Relaxed structures: Al(111) on S-ended Ti2SC(0001) (211 MAX structure)

The metal film is strained to fit the substrate, and the learned potential PET-MAD placed it. DFT then relaxed the substrate's upper half and the film's two nearest planes, with the rest of the film rigid.

The substrate's slab alone (14 C, 14 S and 28 Ti atoms), relaxed in r2SCAN+rVV10:
56
Lattice="-1.5977 8.302 0 -7.9886 2.7673 0 0 0 29.6383" pbc="T T F"
Ti -1.598 0.923 5.5
Ti -6.391 3.69 5.5
Ti -3.196 3.69 5.5
Ti -7.989 6.457 5.5
Ti -4.794 6.457 5.5
Ti -1.598 6.458 5.5
Ti -6.391 9.225 5.5
C 0 0 6.503
C -4.793 2.768 6.503
C -1.598 2.768 6.503
C -6.391 5.535 6.503
C -3.195 5.535 6.503
C -7.989 8.302 6.503
C -4.793 8.302 6.503
Ti -3.195 1.845 7.686
Ti -7.988 4.612 7.686
Ti -4.793 4.612 7.686
Ti -1.598 4.612 7.686
Ti -6.391 7.38 7.686
Ti -3.195 7.38 7.686
Ti -7.988 10.147 7.686
S -1.598 0.922 9.363
S -6.391 3.69 9.363
S -3.195 3.69 9.363
S -7.989 6.457 9.363
S -4.793 6.457 9.363
S -1.598 6.457 9.363
S -6.391 9.224 9.363
Ti -3.195 1.845 11.053
Ti -7.989 4.612 11.053
Ti -4.793 4.612 11.053
Ti -1.598 4.612 11.053
Ti -6.391 7.38 11.053
Ti -3.195 7.38 11.053
Ti -7.989 10.147 11.053
C 0 0 12.146
C -4.793 2.767 12.146
C -1.598 2.767 12.146
C -6.391 5.535 12.146
C -3.196 5.535 12.146
C -7.989 8.302 12.146
C -4.793 8.302 12.146
Ti -1.599 0.922 13.4
Ti -6.392 3.69 13.4
Ti -3.196 3.69 13.4
Ti -7.99 6.457 13.4
Ti -4.794 6.457 13.4
Ti -1.599 6.457 13.4
Ti -6.392 9.224 13.4
S -3.196 1.845 14.904
S -7.989 4.612 14.904
S -4.793 4.612 14.904
S -1.598 4.612 14.904
S -6.391 7.38 14.904
S -3.196 7.38 14.904
S -7.989 10.147 14.904

The strained film alone (36 Al atoms), relaxed in r2SCAN+rVV10:
36
Lattice="-1.5977 8.302 0 -7.9886 2.7673 0 0 0 29.6383" pbc="T T F"
Al -1.546 1.563 17.109
Al -4.209 2.486 17.109
Al -6.872 3.408 17.109
Al -2.078 4.331 17.109
Al -4.741 5.253 17.109
Al -7.404 6.176 17.109
Al -2.611 7.098 17.109
Al -5.274 8.021 17.109
Al -7.937 8.943 17.109
Al -2.609 2.793 19.434
Al -5.272 3.716 19.434
Al -7.935 4.638 19.434
Al -3.142 5.56 19.434
Al -5.805 6.483 19.434
Al -8.468 7.405 19.434
Al -3.674 8.328 19.434
Al -6.337 9.25 19.434
Al -9 10.173 19.434
Al -0.479 0.335 21.743
Al -3.142 1.257 21.743
Al -5.805 2.18 21.743
Al -1.011 3.102 21.743
Al -3.674 4.024 21.743
Al -6.337 4.947 21.743
Al -1.544 5.869 21.743
Al -4.207 6.792 21.743
Al -6.87 7.714 21.743
Al -1.544 1.565 24.046
Al -4.207 2.487 24.046
Al -6.87 3.41 24.046
Al -2.077 4.332 24.046
Al -4.739 5.254 24.046
Al -7.402 6.177 24.046
Al -2.609 7.099 24.046
Al -5.272 8.022 24.046
Al -7.935 8.944 24.046
